Relaxed point defects in SrSnO2 (Pmmn)

Each is one defect in a periodic cell, named by the atoms that it adds and removes. Nearby atoms may have rearranged, and its site needn't be the most stable one. Unless it was free, the lattice is the bulk crystal's, which may come from another functional.

One O vacancy (O23Sn12Sr12, charge +2), loosely relaxed in r2SCAN+rVV10:
47
Lattice="0 6.1041 -7.275 0 -6.1041 -7.275 -11.0835 0 0" pbc="T T T"
O -8.352 -0.054 -13.191
O -4.62 -0.135 -13.171
O -0.883 -0.054 -13.189
Sn -4.634 -1.591 -11.84
Sn -8.344 -1.456 -11.804
Sn -0.901 -1.457 -11.803
Sn -10.153 2.349 -10.404
Sn -6.629 1.532 -9.913
Sn -2.618 1.529 -9.919
O -10.161 -3.088 -8.686
O -6.445 -3.205 -8.616
O -2.807 -3.205 -8.617
O -6.525 0.064 -8.6
O -2.731 0.059 -8.606
O -2.718 2.943 -8.55
O -10.158 2.837 -8.535
O -6.518 2.945 -8.544
Sr -8.21 -1.663 -8.141
Sr -1.032 -1.663 -8.148
Sr -4.625 -1.537 -8.128
Sr -4.614 4.517 -8.063
Sr -8.284 4.601 -7.994
Sr -0.948 4.596 -7.993
Sr -10.162 -4.594 -6.557
Sr -6.435 -4.616 -6.424
Sr -2.803 -4.622 -6.424
Sr -6.471 1.509 -6.423
Sr -2.76 1.512 -6.431
Sr -10.162 1.657 -6.284
O -8.428 -0.107 -6.061
O -0.809 -0.113 -6.065
O -8.307 -2.977 -5.999
O -4.615 -2.977 -5.959
O -0.936 -2.98 -6.011
O -4.61 -0.109 -5.983
O -4.613 3.09 -5.933
O -8.299 3.164 -5.838
O -0.936 3.168 -5.843
Sn -8.38 -1.513 -4.684
Sn -0.878 -1.521 -4.688
Sn -4.588 -1.535 -4.617
Sn -6.388 1.427 -2.662
Sn -2.812 1.423 -2.66
Sn -10.162 1.508 -2.711
O -10.158 0.06 -1.365
O -6.46 0.032 -1.274
O -2.769 0.03 -1.269

One O vacancy (O23Sn12Sr12, charge +1, atomic moments summing to 0.5 μB), loosely relaxed in r2SCAN+rVV10:
47
Lattice="0 6.1041 -7.275 0 -6.1041 -7.275 -11.0835 0 0" pbc="T T T"
O -8.344 -0.064 -13.193
O -4.616 -0.149 -13.185
O -0.893 -0.065 -13.195
Sn -4.624 -1.599 -11.847
Sn -8.328 -1.461 -11.803
Sn -0.914 -1.461 -11.804
Sn -10.167 2.464 -10.413
Sn -6.519 1.527 -9.921
Sn -2.687 1.53 -9.926
O -10.162 -3.075 -8.675
O -6.449 -3.197 -8.614
O -2.804 -3.2 -8.624
O -6.521 0.058 -8.597
O -2.736 0.054 -8.609
O -10.16 2.894 -8.509
O -6.511 2.937 -8.538
O -2.723 2.938 -8.54
Sr -1.03 -1.654 -8.122
Sr -8.217 -1.649 -8.11
Sr -4.623 -1.54 -8.12
Sr -4.617 4.514 -8.072
Sr -8.279 4.596 -8.001
Sr -0.953 4.598 -8.001
Sr -10.161 -4.575 -6.523
Sr -6.428 -4.618 -6.429
Sr -2.81 -4.62 -6.433
Sr -6.474 1.494 -6.429
Sr -2.759 1.495 -6.436
Sr -10.159 1.635 -6.29
O -0.804 -0.126 -6.056
O -8.277 -3.001 -6.023
O -4.617 -2.98 -5.984
O -0.964 -3.003 -6.032
O -8.424 -0.121 -6.037
O -4.611 -0.104 -5.999
O -4.614 3.084 -5.941
O -8.297 3.162 -5.842
O -0.937 3.161 -5.843
Sn -8.231 -1.554 -4.669
Sn -1.008 -1.553 -4.681
Sn -4.606 -1.538 -4.628
Sn -6.417 1.439 -2.669
Sn -2.831 1.431 -2.672
Sn -10.153 1.517 -2.697
O -6.457 0.043 -1.277
O -2.78 0.039 -1.276
O -10.157 0.082 -1.339

One Sr vacancy (O24Sn12Sr11, charge -2), loosely relaxed in r2SCAN+rVV10:
47
Lattice="0 6.1041 -7.275 0 -6.1041 -7.275 -11.0835 0 0" pbc="T T T"
O -4.41 -0.031 -13.486
O -0.978 -0.195 -13.19
O -7.041 -0.696 -12.668
Sn -4.995 -1.361 -12.118
Sn -1.019 -1.597 -11.85
Sn -8.37 -1.811 -11.655
Sn -6.345 1.52 -10.031
Sn -2.737 1.513 -10.005
Sn -9.804 1.522 -9.929
O -2.71 -3.134 -8.743
O -6.616 0.077 -8.688
O -6.587 2.97 -8.691
O -6.549 -3.148 -8.586
O -10.163 0.091 -8.606
O -2.82 0.094 -8.624
O -10.13 2.965 -8.611
O -2.79 2.953 -8.644
O -10.106 -3.049 -8.485
Sr -4.629 -1.545 -8.226
Sr -4.605 4.597 -8.24
Sr -0.909 4.586 -8.053
Sr -0.942 -1.526 -8.049
Sr -8.298 4.581 -7.952
Sr -8.328 -1.531 -7.944
Sr -2.533 -4.574 -6.562
Sr -6.637 1.531 -6.57
Sr -10.398 1.538 -6.495
Sr -3 1.525 -6.482
Sr -6.295 -4.58 -6.448
O -4.419 -3.022 -6.193
O -4.885 -0.122 -6.106
O -4.875 3.18 -6.115
O -1.123 3.083 -5.961
O -0.994 -2.837 -5.899
O -8.588 -0.034 -5.928
O -1.112 -0.016 -5.949
O -8.584 3.105 -5.932
O -7.066 -2.356 -5.419
Sn -5.012 -1.687 -4.837
Sn -0.952 -1.432 -4.563
Sn -8.364 -1.225 -4.378
Sn -2.802 1.532 -2.821
Sn -6.657 1.528 -2.665
Sn -10.393 1.53 -2.399
O -2.674 0.075 -1.49
O -6.522 0.097 -1.318
O -10.061 0.005 -1.22

One Sn vacancy (O24Sn11Sr12, charge -2), relaxed in r2SCAN+rVV10:
47
Lattice="0 6.1041 -7.275 0 -6.1041 -7.275 -11.0835 0 0" pbc="T T T"
O -8.314 -0.077 -13.2
O -4.611 -0.081 -13.195
O -0.911 -0.078 -13.192
Sn -8.24 -1.554 -11.886
Sn -0.996 -1.556 -11.879
Sn -4.611 -1.529 -11.844
Sn -6.667 1.523 -9.927
Sn -2.565 1.527 -9.921
O -10.155 -3.182 -8.572
O -6.426 -3.146 -8.573
O -2.807 -3.145 -8.566
O -10.155 -0.109 -8.597
O -6.437 0.089 -8.588
O -2.798 0.09 -8.585
O -6.44 2.959 -8.588
O -2.8 2.963 -8.584
O -10.161 3.163 -8.597
Sr -8.351 -1.491 -8.139
Sr -4.617 -1.509 -8.076
Sr -0.877 -1.492 -8.137
Sr -8.352 4.542 -8.137
Sr -0.881 4.548 -8.133
Sr -4.621 4.562 -8.076
Sr -10.171 1.529 -6.872
Sr -6.477 1.525 -6.462
Sr -2.782 1.526 -6.463
Sr -10.156 -4.577 -6.429
Sr -6.47 -4.579 -6.437
Sr -2.755 -4.576 -6.433
O -8.288 -0.082 -5.983
O -0.97 -0.08 -5.982
O -8.281 3.138 -5.984
O -0.979 3.138 -5.981
O -8.313 -2.972 -5.932
O -4.612 -2.968 -5.919
O -0.91 -2.966 -5.922
O -4.629 -0.088 -5.934
O -4.63 3.142 -5.933
Sn -8.253 -1.498 -4.613
Sn -4.614 -1.519 -4.569
Sn -0.989 -1.489 -4.605
Sn -10.117 1.522 -2.678
Sn -6.438 1.525 -2.654
Sn -2.825 1.525 -2.645
O -10.152 0.128 -1.291
O -6.429 0.093 -1.297
O -2.809 0.092 -1.29

One Sn vacancy (O24Sn11Sr12, charge -1, atomic moments summing to 0.9 μB), relaxed in r2SCAN+rVV10:
47
Lattice="0 6.1041 -7.275 0 -6.1041 -7.275 -11.0835 0 0" pbc="T T T"
O -8.323 -0.08 -13.225
O -4.609 -0.081 -13.205
O -0.899 -0.085 -13.217
Sn -8.29 -1.533 -11.888
Sn -4.613 -1.529 -11.86
Sn -0.949 -1.54 -11.883
Sn -6.577 1.525 -9.938
Sn -2.644 1.525 -9.934
O -10.156 -3.143 -8.591
O -6.46 -3.139 -8.571
O -2.774 -3.139 -8.569
O -10.157 0.06 -8.592
O -6.438 0.087 -8.592
O -2.796 0.087 -8.589
O -10.159 2.999 -8.587
O -6.44 2.963 -8.591
O -2.796 2.963 -8.588
Sr -8.334 -1.469 -8.141
Sr -4.617 -1.52 -8.08
Sr -0.898 -1.472 -8.138
Sr -8.332 4.523 -8.137
Sr -0.901 4.527 -8.134
Sr -4.618 4.572 -8.08
Sr -10.169 1.528 -6.64
Sr -10.156 -4.577 -6.457
Sr -6.478 1.525 -6.465
Sr -2.782 1.525 -6.463
Sr -6.47 -4.578 -6.432
Sr -2.751 -4.577 -6.431
O -8.322 -2.966 -5.955
O -8.299 -0.09 -5.976
O -0.96 -0.087 -5.975
O -8.293 3.145 -5.976
O -0.966 3.142 -5.974
O -4.609 -2.968 -5.93
O -0.899 -2.962 -5.948
O -4.631 -0.086 -5.943
O -4.631 3.14 -5.943
Sn -8.294 -1.516 -4.615
Sn -4.615 -1.519 -4.585
Sn -0.945 -1.51 -4.61
Sn -10.132 1.522 -2.668
Sn -6.48 1.526 -2.648
Sn -2.793 1.525 -2.644
O -10.157 0.089 -1.311
O -6.459 0.087 -1.296
O -2.775 0.086 -1.292

One interstitial O atom (O25Sn12Sr12, charge -2), loosely relaxed in r2SCAN+rVV10:
49
Lattice="0 6.1041 -7.275 0 -6.1041 -7.275 -11.0835 0 0" pbc="T T T"
O -8.186 -0.079 -13.292
O -4.749 -0.075 -13.242
O -0.933 -0.148 -12.939
Sn -8.396 -1.505 -11.922
Sn -4.604 -1.525 -11.892
Sn -0.953 -1.65 -11.65
Sn -10.192 1.488 -9.876
Sn -2.79 1.487 -9.869
Sn -6.509 1.648 -9.945
O -6.512 -2.899 -8.578
O -6.515 0.231 -8.571
O -6.513 3.133 -8.62
O -10.129 -3.186 -8.488
O -2.875 -3.194 -8.491
O -10.266 0.062 -8.517
O -2.756 0.055 -8.518
O -10.195 2.922 -8.521
O -2.836 2.916 -8.511
Sr -8.441 4.656 -8.157
Sr -4.633 -1.496 -8.054
Sr -4.577 4.64 -8.111
Sr -0.963 -1.674 -8.035
Sr -8.378 -1.493 -8.049
Sr -0.964 4.498 -7.878
Sr -6.463 -4.488 -6.652
Sr -10.17 -4.61 -6.38
Sr -2.776 -4.615 -6.371
Sr -6.524 1.627 -6.435
Sr -10.226 1.481 -6.339
Sr -2.816 1.475 -6.333
O -8.431 3.18 -6.021
O -4.605 3.171 -6.004
O -8.29 -2.947 -5.93
O -4.641 -2.947 -5.918
O -0.975 -0.158 -5.923
O -8.313 -0.055 -5.906
O -4.737 -0.059 -5.923
O -0.927 -3.011 -5.832
O -0.979 3.064 -5.789
Sn -8.348 -1.511 -4.564
Sn -4.723 -1.5 -4.565
Sn -0.961 -1.531 -4.5
Sn -6.501 1.924 -2.845
Sn -9.959 1.348 -2.492
Sn -3.12 1.334 -2.47
O -7.974 0.785 -2.042
O -5.095 0.789 -1.906
O -10.403 0.009 -1.064
O -2.615 -0.003 -1.066

One interstitial O atom (O25Sn12Sr12, charge -1, atomic moments summing to 0.7 μB), loosely relaxed in r2SCAN+rVV10:
49
Lattice="0 6.1041 -7.275 0 -6.1041 -7.275 -11.0835 0 0" pbc="T T T"
O -8.202 -0.076 -13.321
O -4.754 -0.081 -13.267
O -0.937 -0.149 -12.952
Sn -8.4 -1.489 -11.937
Sn -4.584 -1.516 -11.905
Sn -0.971 -1.633 -11.643
Sn -10.194 1.484 -9.878
Sn -2.789 1.482 -9.871
Sn -6.505 1.64 -9.943
O -6.519 -2.904 -8.585
O -6.518 0.235 -8.557
O -6.509 3.133 -8.626
O -10.138 -3.175 -8.498
O -2.882 -3.182 -8.483
O -10.27 0.061 -8.515
O -2.759 0.058 -8.51
O -10.198 2.92 -8.525
O -2.826 2.917 -8.518
Sr -8.435 4.622 -8.154
Sr -4.577 4.619 -8.123
Sr -0.971 -1.645 -8.022
Sr -8.369 -1.469 -8.043
Sr -4.652 -1.473 -8.044
Sr -0.967 4.475 -7.866
Sr -6.47 -4.486 -6.655
Sr -10.224 1.483 -6.364
Sr -2.812 1.481 -6.351
Sr -6.517 1.625 -6.428
Sr -10.188 -4.617 -6.341
Sr -2.785 -4.62 -6.337
O -8.437 3.173 -6.014
O -4.595 3.17 -6.007
O -8.312 -2.958 -5.948
O -4.648 -2.949 -5.93
O -0.975 -0.154 -5.884
O -8.323 -0.057 -5.877
O -4.719 -0.057 -5.886
O -0.939 -3.017 -5.848
O -0.976 3.059 -5.763
Sn -8.354 -1.541 -4.567
Sn -4.649 -1.522 -4.559
Sn -0.962 -1.562 -4.498
Sn -6.497 1.972 -2.883
Sn -3.125 1.349 -2.423
Sn -9.93 1.354 -2.429
O -7.969 0.789 -2.099
O -5.09 0.793 -1.984
O -10.407 0.003 -1.069
O -2.608 0 -1.065

One interstitial Sr atom (O24Sn12Sr13, charge +2), loosely relaxed in r2SCAN+rVV10:
49
Lattice="0 6.1041 -7.275 0 -6.1041 -7.275 -11.0835 0 0" pbc="T T T"
O -8.559 -0.098 -13.402
O -0.98 -0.078 -13.272
O -4.759 -0.145 -13.229
Sn -8.366 -1.518 -12.02
Sn -4.56 -1.571 -11.875
Sn -0.867 -1.538 -11.926
Sn -10.181 1.128 -10.009
Sn -6.5 1.395 -9.964
Sn -2.855 1.46 -9.96
O -10.216 2.92 -9.099
O -6.493 2.935 -8.71
O -2.749 2.965 -8.675
O -2.602 0.07 -8.575
O -6.468 -3.181 -8.548
O -2.671 -3.17 -8.519
O -6.322 0.049 -8.522
O -10.112 -3.347 -8.428
O -10.08 -0.012 -8.432
Sr -8.34 4.549 -8.235
Sr -4.512 -1.594 -8.093
Sr -4.644 4.563 -8.121
Sr -0.995 4.619 -8.125
Sr -8.238 -1.584 -7.996
Sr -0.861 -1.598 -7.954
Sr -6.605 -4.704 -6.478
Sr -6.336 1.644 -6.544
Sr -2.599 1.635 -6.546
Sr -2.877 -4.623 -6.413
Sr -10.038 1.504 -6.448
Sr -10.303 -4.524 -6.307
O -8.212 3.16 -6.11
O -0.734 3.183 -6.066
O -4.835 -3.111 -6.003
O -8.039 -0.017 -6.027
O -4.475 3.114 -5.988
O -3.841 -0.493 -5.827
O -0.759 -0.023 -5.735
O -1.147 -2.812 -5.621
O -8.629 -2.759 -5.46
Sn -2.109 -1.145 -4.806
Sn -7.609 -1.24 -4.557
Sn -4.777 -1.869 -4.493
Sr -10.483 -1.943 -3.981
Sn -10.004 1.654 -2.797
Sn -6.332 1.521 -2.664
Sn -2.815 1.529 -2.633
O -10.271 -0.21 -2.108
O -6.51 0.048 -1.348
O -2.846 0.084 -1.282

One interstitial Sr atom (O24Sn12Sr13, charge +3, atomic moments summing to 0.7 μB), loosely relaxed in r2SCAN+rVV10:
49
Lattice="0 6.1041 -7.275 0 -6.1041 -7.275 -11.0835 0 0" pbc="T T T"
O -8.602 -0.121 -13.429
O -1.008 -0.059 -13.39
O -4.749 -0.172 -13.236
Sn -8.421 -1.48 -11.997
Sn -0.921 -1.495 -12.02
Sn -4.59 -1.569 -11.842
Sn -10.259 1.275 -10.121
Sn -2.737 1.401 -9.891
Sn -6.461 1.32 -9.819
O -10.161 3.116 -9.351
O -6.558 -3.181 -8.555
O -6.516 2.894 -8.616
O -2.727 2.926 -8.622
O -10.151 0.154 -8.499
O -10.206 -3.242 -8.424
O -2.702 -3.158 -8.449
O -2.747 0.052 -8.44
O -6.405 0.018 -8.312
Sr -8.349 4.55 -8.235
Sr -0.951 4.609 -8.244
Sr -8.352 -1.544 -8.131
Sr -4.639 4.521 -8.081
Sr -4.578 -1.63 -8.009
Sr -0.907 -1.516 -7.982
Sr -6.646 -4.783 -6.551
Sr -10.073 1.571 -6.469
Sr -2.651 1.642 -6.461
Sr -2.919 -4.668 -6.436
Sr -6.468 1.644 -6.395
Sr -10.319 -4.529 -6.345
O -8.286 3.175 -6.069
O -0.774 3.207 -6.145
O -5.01 -3.095 -5.954
O -4.555 3.065 -5.913
O -8.275 -0.17 -5.764
O -0.669 0.01 -5.668
O -8.426 -2.968 -5.582
O -1.076 -2.786 -5.575
O -3.74 -0.634 -5.537
Sn -7.151 -1.59 -4.975
Sn -1.954 -1.163 -4.749
Sn -4.565 -2.173 -4.253
Sr -10.126 -1.551 -4.232
Sn -10.13 1.807 -2.83
Sn -6.413 1.554 -2.705
Sn -2.637 1.592 -2.615
O -10.188 -0.08 -2.168
O -6.512 0.007 -1.47
O -2.857 0.072 -1.373

One interstitial Sn atom (O24Sn13Sr12, charge +4), relaxed in r2SCAN+rVV10:
49
Lattice="0 6.1041 -7.275 0 -6.1041 -7.275 -11.0835 0 0" pbc="T T T"
O -4.689 -0.161 -13.462
O -8.183 -0.069 -13.3
O -1.048 -0.085 -13.16
Sn -4.542 -1.609 -12.121
Sn -7.864 -1.548 -12.051
Sn -1.219 -1.519 -11.814
Sn -6.261 1.404 -10.087
Sn -2.83 1.679 -10.139
Sn -9.573 1.37 -9.459
O -6.182 -3.32 -8.953
Sr -8.012 -1.839 -8.77
O -2.917 0.193 -8.814
O -6.876 2.801 -8.807
O -2.48 -3.201 -8.684
O -6.492 -0.039 -8.736
O -2.901 3.006 -8.684
Sr -1.101 -1.251 -8.544
O -10.322 2.813 -8.382
Sr -4.554 -1.584 -8.272
Sr -4.811 4.502 -8.298
Sr -8.488 4.605 -8.135
O -9.789 -0.127 -7.977
Sr -1.091 4.536 -8.002
O -10.377 -2.937 -7.874
Sr -6.412 -4.608 -6.745
Sr -2.853 -4.707 -6.603
Sr -6.633 1.434 -6.63
Sr -2.987 1.529 -6.617
Sn -9.965 -1.498 -6.371
O -8.131 -2.53 -6.283
O -4.567 -3.026 -6.177
O -4.871 3.059 -6.177
O -0.759 -0.53 -6.082
O -4.751 -0.16 -6.136
Sr -10.336 1.761 -6.079
Sr -10.144 -4.828 -6.049
O -8.366 3.125 -6.019
O -1.238 3.115 -5.861
O -8.917 -0.198 -5.155
O -10.75 -2.682 -4.875
Sn -4.43 -1.602 -4.817
Sn -7.564 -1.584 -4.533
Sn -1.139 -1.436 -4.272
Sn -6.334 1.303 -2.992
Sn -2.942 1.484 -2.757
Sn -10.658 1.795 -2.163
O -6.649 -0.026 -1.568
O -2.906 0.039 -1.414
O -10.364 0.203 -1.086

One interstitial Sn atom (O24Sn13Sr12, charge +2), relaxed in r2SCAN+rVV10:
49
Lattice="0 6.1041 -7.275 0 -6.1041 -7.275 -11.0835 0 0" pbc="T T T"
O -4.624 -0.083 -13.209
O -0.882 -0.082 -13.218
O -8.3 0.102 -12.798
Sn -4.667 -1.546 -11.874
Sn -0.907 -1.543 -11.881
Sn -8.312 -1.762 -11.826
Sn -8.308 1.526 -11.312
Sn -10.788 1.524 -9.896
Sn -5.831 1.525 -9.892
Sn -2.768 1.523 -9.851
O -10.257 0.072 -8.67
O -6.362 0.075 -8.666
O -10.259 2.976 -8.67
O -6.364 2.975 -8.666
O -2.769 -3.158 -8.564
O -10.098 -3.135 -8.645
O -6.513 -3.135 -8.633
O -2.767 0.064 -8.526
O -2.772 2.983 -8.527
Sr -8.308 -1.422 -8.29
Sr -8.311 4.469 -8.288
Sr -4.591 -1.554 -8.082
Sr -0.94 -1.558 -8.088
Sr -4.594 4.602 -8.078
Sr -0.944 4.604 -8.085
Sr -10.273 -4.581 -6.632
Sr -6.324 -4.582 -6.624
Sr -10.186 1.523 -6.538
Sr -6.448 1.524 -6.54
Sr -2.757 -4.58 -6.419
Sr -2.776 1.523 -6.389
O -8.314 -0.181 -6.139
O -8.315 3.229 -6.137
O -4.658 -0.08 -5.956
O -0.892 -0.081 -5.958
O -4.657 3.131 -5.954
O -0.893 3.131 -5.957
O -4.624 -2.971 -5.941
O -0.882 -2.973 -5.947
O -8.299 -3.157 -5.526
Sn -4.683 -1.509 -4.605
Sn -0.913 -1.512 -4.608
Sn -8.312 -1.293 -4.553
Sn -10.067 1.521 -2.724
Sn -6.554 1.521 -2.712
Sn -2.808 1.523 -2.648
O -10.1 0.076 -1.368
O -6.515 0.076 -1.355
O -2.771 0.101 -1.287

O in place of one Sr atom (O25Sn12Sr11, charge -2), loosely relaxed in r2SCAN+rVV10:
48
Lattice="0 6.1041 -7.275 0 -6.1041 -7.275 -11.0835 0 0" pbc="T T T"
O -8.938 0.156 -13.99
O -4.608 -0.016 -13.488
O -1.251 -0.258 -13.073
Sn -8.864 -1.272 -12.276
O -7.01 -0.497 -12.077
Sn -4.992 -1.343 -12.035
Sn -1.05 -1.653 -11.727
Sn -5.935 1.451 -10.06
Sn -10.397 1.574 -10.137
Sn -2.681 1.526 -9.907
O -6.415 2.912 -8.787
O -10.278 3.046 -8.776
O -6.669 -3.154 -8.658
O -2.732 -3.157 -8.686
O -6.469 0.092 -8.726
O -10.286 0.162 -8.727
O -2.853 0.092 -8.54
O -2.775 2.955 -8.521
O -10.097 -2.968 -8.443
Sr -8.239 4.382 -8.354
Sr -8.343 -1.333 -8.279
Sr -4.654 -1.582 -8.192
Sr -4.599 4.613 -8.201
Sr -0.997 -1.495 -8.012
Sr -0.996 4.559 -7.896
Sr -10.311 1.6 -6.633
Sr -6.578 1.571 -6.598
Sr -6.51 -4.611 -6.479
Sr -2.694 -4.578 -6.493
Sr -2.974 1.526 -6.4
O -4.594 -3.054 -6.208
O -8.456 3.255 -6.185
O -4.867 -0.13 -6.06
O -8.521 -0.044 -6.148
O -4.872 3.208 -6.064
O -1.167 -2.791 -5.879
O -0.998 0.038 -5.941
O -1.026 3.043 -5.881
O -7.056 -2.355 -5.101
Sn -4.97 -1.703 -4.789
Sn -1.016 -1.382 -4.546
Sn -8.466 -1.094 -4.495
Sn -6.61 1.535 -2.762
Sn -2.852 1.515 -2.762
Sn -10.341 1.467 -2.074
O -6.529 0.065 -1.444
O -2.656 0.083 -1.41
O -9.923 0.038 -0.577

O in place of one Sr atom (O25Sn12Sr11, charge -4), loosely relaxed in r2SCAN+rVV10:
48
Lattice="0 6.1041 -7.275 0 -6.1041 -7.275 -11.0835 0 0" pbc="T T T"
O -4.843 -0.032 -13.486
O -8.251 -0.208 -13.383
O -2.215 -0.774 -12.693
Sn -4.219 -1.309 -12.097
Sn -8.011 -1.493 -11.939
Sn -0.863 -1.744 -11.504
Sn -6.462 1.546 -10.029
Sn -2.551 1.468 -9.852
Sn -10.234 1.48 -9.821
O -9.971 -2.869 -9.366
Sn -10.963 -4.527 -8.967
O -6.395 -3.142 -8.876
O -2.83 -3.087 -8.697
O -6.403 0.117 -8.65
O -6.376 2.938 -8.616
O -2.548 0.045 -8.463
O -2.561 2.931 -8.497
O -10.128 0.057 -8.436
O -10.142 2.915 -8.443
Sr -8.231 -1.57 -8.283
Sr -4.587 -1.521 -8.207
Sr -8.244 4.574 -8.178
Sr -4.557 4.577 -8.187
Sr -0.844 -1.648 -7.813
Sr -0.877 4.564 -7.775
O -0.517 -4.054 -7.149
Sr -6.655 -4.586 -6.751
Sr -2.818 -4.525 -6.467
Sr -6.229 1.525 -6.479
Sr -2.59 1.481 -6.362
Sr -9.898 1.49 -6.349
O -4.862 -3.01 -6.221
O -8.274 -2.853 -6.21
O -4.426 -0.111 -6.039
O -4.37 3.171 -6.026
O -8.059 -0.033 -5.881
O -8.079 3.077 -5.924
O -0.589 -0.116 -5.771
O -0.59 3.073 -5.702
O -2.371 -2.227 -5.23
Sn -4.377 -1.705 -4.794
Sn -8.113 -1.627 -4.706
Sn -0.885 -1.304 -4.225
Sn -6.166 1.5 -2.927
Sn -2.646 1.449 -2.672
O -6.413 0.054 -1.578
O -10.123 -0.185 -1.532
O -2.683 0.015 -1.244

O in place of one Sr atom (O25Sn12Sr11, charge -1, atomic moments summing to 0.7 μB), loosely relaxed in r2SCAN+rVV10:
48
Lattice="0 6.1041 -7.275 0 -6.1041 -7.275 -11.0835 0 0" pbc="T T T"
O -8.9 0.158 -13.997
O -4.671 0.022 -13.496
O -1.283 -0.258 -13.097
Sn -8.936 -1.272 -12.325
Sn -5.142 -1.271 -12.102
O -7.07 -0.516 -11.923
Sn -1.054 -1.642 -11.746
Sn -10.393 1.609 -10.188
Sn -5.851 1.457 -10.009
Sn -2.62 1.564 -9.868
O -10.311 0.173 -8.799
O -10.258 3.046 -8.791
O -6.635 -3.145 -8.686
O -2.755 -3.142 -8.712
O -6.419 0.091 -8.707
O -6.329 2.899 -8.728
O -10.083 -2.971 -8.539
Sr -8.353 -1.302 -8.459
O -2.876 0.102 -8.542
O -2.772 2.962 -8.458
Sr -8.208 4.354 -8.397
Sr -4.571 4.633 -8.224
Sr -4.645 -1.577 -8.1
Sr -0.99 -1.491 -8.051
Sr -0.975 4.561 -7.909
Sr -10.29 1.576 -6.669
Sr -6.576 1.517 -6.567
Sr -6.574 -4.527 -6.486
Sr -2.699 -4.55 -6.496
Sr -2.943 1.505 -6.365
O -4.621 -3.061 -6.152
O -8.491 -0.124 -6.25
O -8.434 3.262 -6.191
O -4.856 -0.139 -5.986
O -0.978 0.033 -5.965
O -1.158 -2.792 -5.935
O -0.986 3.036 -5.873
O -4.887 3.211 -5.938
O -7.049 -2.378 -4.941
Sn -4.957 -1.716 -4.71
Sn -1.02 -1.401 -4.581
Sn -8.534 -1.113 -4.554
Sn -6.631 1.503 -2.756
Sn -2.881 1.503 -2.759
Sn -10.418 1.429 -2.069
O -6.512 0.06 -1.419
O -2.659 0.093 -1.39
O -9.867 0.024 -0.591

O in place of one Sr atom (O25Sn12Sr11, charge -3, atomic moments summing to 0.6 μB), loosely relaxed in r2SCAN+rVV10:
48
Lattice="0 6.1041 -7.275 0 -6.1041 -7.275 -11.0835 0 0" pbc="T T T"
O -8.939 0.144 -14.028
O -4.617 -0.008 -13.46
O -1.273 -0.252 -13.065
Sn -8.886 -1.262 -12.309
O -7.027 -0.513 -12.08
Sn -4.995 -1.339 -12.012
Sn -1.043 -1.651 -11.727
Sn -10.44 1.591 -10.151
Sn -5.958 1.471 -10.055
Sn -2.699 1.528 -9.896
O -6.416 2.912 -8.753
O -10.291 3.046 -8.778
O -2.738 -3.151 -8.676
O -6.458 0.102 -8.715
O -10.303 0.178 -8.746
O -6.692 -3.139 -8.612
O -10.101 -2.944 -8.501
O -2.852 0.094 -8.528
O -2.774 2.955 -8.506
Sr -8.251 4.394 -8.371
Sr -8.355 -1.321 -8.336
Sr -4.656 -1.605 -8.191
Sr -4.608 4.632 -8.181
Sr -0.988 -1.528 -8.014
Sr -0.988 4.595 -7.903
Sr -10.305 1.59 -6.636
Sr -6.568 1.567 -6.57
Sr -6.516 -4.617 -6.488
Sr -2.71 -4.574 -6.505
Sr -2.953 1.527 -6.381
O -4.604 -3.057 -6.198
O -8.506 -0.074 -6.175
O -8.462 3.253 -6.2
O -4.852 -0.133 -6.054
O -0.98 0.025 -5.95
O -4.857 3.21 -6.042
O -1.183 -2.796 -5.871
O -1 3.055 -5.895
O -7.034 -2.36 -5.03
Sn -4.955 -1.703 -4.773
Sn -1.086 -1.38 -4.536
Sn -8.53 -1.146 -4.528
Sn -6.736 1.528 -2.729
Sn -2.625 1.496 -2.742
Sn -10.128 1.488 -2.211
O -6.532 0.045 -1.413
O -2.695 0.067 -1.366
O -9.954 0.053 -0.606

O in place of one Sn atom (O25Sn11Sr12, charge +2), loosely relaxed in r2SCAN+rVV10:
48
Lattice="0 6.1041 -7.275 0 -6.1041 -7.275 -11.0835 0 0" pbc="T T T"
O -8.392 -0.084 -13.267
O -4.714 -0.095 -13.245
O -1.002 -0.07 -13.203
Sn -8.291 -1.502 -11.914
Sn -4.595 -1.538 -11.912
Sn -0.916 -1.526 -11.885
Sn -6.493 1.527 -9.985
Sn -2.894 1.527 -9.938
O -10.283 1.525 -9.378
O -10.17 -3.111 -8.606
O -6.499 -3.133 -8.62
O -2.765 -3.138 -8.587
O -6.453 0.081 -8.641
O -2.73 0.077 -8.619
O -10.161 0.373 -8.581
O -10.164 2.68 -8.587
O -6.454 2.969 -8.636
O -2.733 2.974 -8.613
Sr -8.283 -1.523 -8.133
Sr -4.615 -1.525 -8.125
Sr -0.947 -1.538 -8.105
Sr -8.281 4.576 -8.129
Sr -4.617 4.577 -8.121
Sr -0.95 4.589 -8.097
Sr -10.224 -4.579 -6.456
Sr -6.53 -4.579 -6.467
Sr -6.409 1.525 -6.509
Sr -2.705 1.525 -6.484
Sr -2.861 -4.578 -6.44
Sr -10.101 1.526 -6.253
O -8.39 -2.966 -5.995
O -4.71 -2.955 -5.974
O -8.261 -0.1 -5.982
O -4.556 -0.079 -5.991
O -0.838 -0.107 -5.985
O -4.556 3.133 -5.987
O -8.26 3.152 -5.979
O -0.84 3.158 -5.98
O -1 -2.979 -5.94
Sn -8.301 -1.548 -4.641
Sn -4.602 -1.511 -4.641
Sn -0.922 -1.528 -4.617
Sn -6.342 1.525 -2.673
Sn -2.697 1.523 -2.653
Sn -10.064 1.523 -2.645
O -10.172 0.054 -1.33
O -6.498 0.079 -1.345
O -2.765 0.085 -1.307
